Relaxed surfaces of Ti2VPd (Fm-3m)

Miller indices refer to the conventional cell with roughly a = 6.3 Å. A slab's termination, or an adsorbate's site, needn't be the most stable one. Unless it was free, the lattice is the bulk crystal's, which may come from another functional.

A (110) slab (5 Pd, 10 Ti and 5 V atoms, net moment 10.7 μB), relaxed in r2SCAN:
20
Lattice="4.4363 0 0 0 6.2738 0 0 0 23.5726" pbc="T T F"
Ti 2.218 1.606 7.324
Ti 2.218 4.668 7.324
V 0 0 7.4
Pd 0 3.137 7.512
Pd 2.218 0 9.497
Ti 0 1.551 9.579
V 2.218 3.137 9.569
Ti 0 4.722 9.579
V 0 0 11.786
Ti 2.218 1.525 11.786
Pd 0 3.137 11.786
Ti 2.218 4.749 11.786
Ti 0 1.551 13.993
V 2.218 3.137 14.004
Ti 0 4.722 13.993
Pd 2.218 0 14.075
Pd 0 3.137 16.06
V 0 0 16.173
Ti 2.218 1.606 16.248
Ti 2.218 4.668 16.248

A (100) slab (4 Pd, 8 Ti and 4 V atoms, net moment 5.1 μB), relaxed in r2SCAN with the first 8 atoms held:
16
Lattice="4.4363 0 0 0 4.4363 0 0 0 25.6792" pbc="T T F"
Pd 0 0 10.487
V 2.218 2.218 10.487
Ti 2.218 0 12.055
Ti 0 2.218 12.055
V 0 0 13.624
Pd 2.218 2.218 13.624
Ti 2.218 0 15.192
Ti 0 2.218 15.192
V 0 0 7.321
Pd 2.218 2.218 7.534
Ti 2.218 0 8.903
Ti 0 2.218 8.903
Pd 0 0 16.736
V 2.218 2.218 16.775
Ti 2.218 0 18.204
Ti 0 2.218 18.204

A (111) slab (6 Pd, 12 Ti and 6 V atoms, net moment 11.7 μB), relaxed in r2SCAN:
24
Lattice="4.4363 0 0 0 7.6839 0 0 0 25.5666" pbc="T T F"
V 0 7.624 7.539
Ti 0 2.656 8.439
Ti 2.218 6.27 8.357
Pd 2.218 1.218 9.085
Pd 0 5.176 9.284
Ti 2.218 3.786 10.032
Ti 0 0.059 10.056
V 0 2.579 10.931
V 2.218 6.388 11.012
Ti 2.218 1.291 11.792
Ti 0 5.117 11.936
Pd 0 0 12.783
Pd 2.218 3.842 12.783
Ti 0 2.567 13.631
Ti 2.218 6.393 13.775
V 2.218 1.296 14.555
V 0 5.105 14.636
Ti 2.218 3.898 15.535
Ti 0 7.625 15.511
Pd 0 2.508 16.283
Pd 2.218 6.466 16.482
Ti 0 5.028 17.127
Ti 2.218 1.413 17.21
V 0 0.06 18.028

A (331) slab (16 Pd, 32 Ti and 16 V atoms, net moment 27.9 μB), relaxed in r2SCAN:
64
Lattice="8.8726 0 0 2.2181 9.6686 0 0 0 26.2146" pbc="T T F"
V 8.871 0.029 7.521
Ti 4.505 8.045 7.939
Ti 8.804 8.034 7.942
Pd 2.227 6.592 8.203
Pd 6.645 6.482 8.251
Ti 4.422 5.073 8.48
Ti 8.886 5.098 8.496
V 2.216 3.473 8.779
V 6.657 3.45 8.789
Ti 4.431 1.902 9.199
Ti 8.877 1.979 9.364
Pd 2.215 0.481 9.539
Pd 6.652 0.487 9.518
Ti 2.214 8.606 9.835
Ti 6.657 8.593 9.852
V 4.439 7.096 10.232
V 8.869 7.093 10.224
Ti 2.21 5.587 10.559
Ti 6.663 5.565 10.582
Pd 4.433 4.06 10.93
Pd 8.877 4.057 10.987
Ti 6.618 2.548 11.316
Ti 2.256 2.554 11.31
V 4.43 1.008 11.65
V 8.877 1.009 11.736
Ti 4.446 9.162 12.024
Ti 8.862 9.176 11.98
Pd 2.218 7.64 12.386
Pd 6.654 7.628 12.384
Ti 4.433 6.126 12.716
Ti 8.875 6.123 12.703
V 2.226 4.584 13.096
V 6.647 4.576 13.118
Ti 4.439 3.033 13.498
Ti 8.87 3.036 13.511
Pd 2.219 1.532 13.831
Pd 6.655 1.52 13.829
Ti 2.228 9.653 14.234
Ti 6.645 9.667 14.19
V 8.868 8.151 14.479
V 4.442 8.152 14.564
Ti 2.255 6.612 14.898
Ti 6.617 6.606 14.905
Pd 8.868 5.103 15.227
Pd 4.44 5.1 15.284
Ti 2.209 3.595 15.632
Ti 6.663 3.572 15.656
V 4.434 2.064 15.982
V 8.876 2.067 15.99
Ti 2.216 0.567 16.363
Ti 6.658 0.554 16.379
Pd 2.22 8.673 16.696
Pd 6.658 8.679 16.675
Ti 8.868 7.18 16.851
Ti 4.441 7.257 17.015
V 2.215 5.709 17.426
V 6.656 5.686 17.435
Ti 4.451 4.087 17.735
Ti 8.859 4.062 17.718
Pd 6.645 2.568 18.012
Pd 2.228 2.678 17.963
Ti 4.367 1.114 18.275
Ti 8.941 1.126 18.272
V 8.874 9.131 18.694
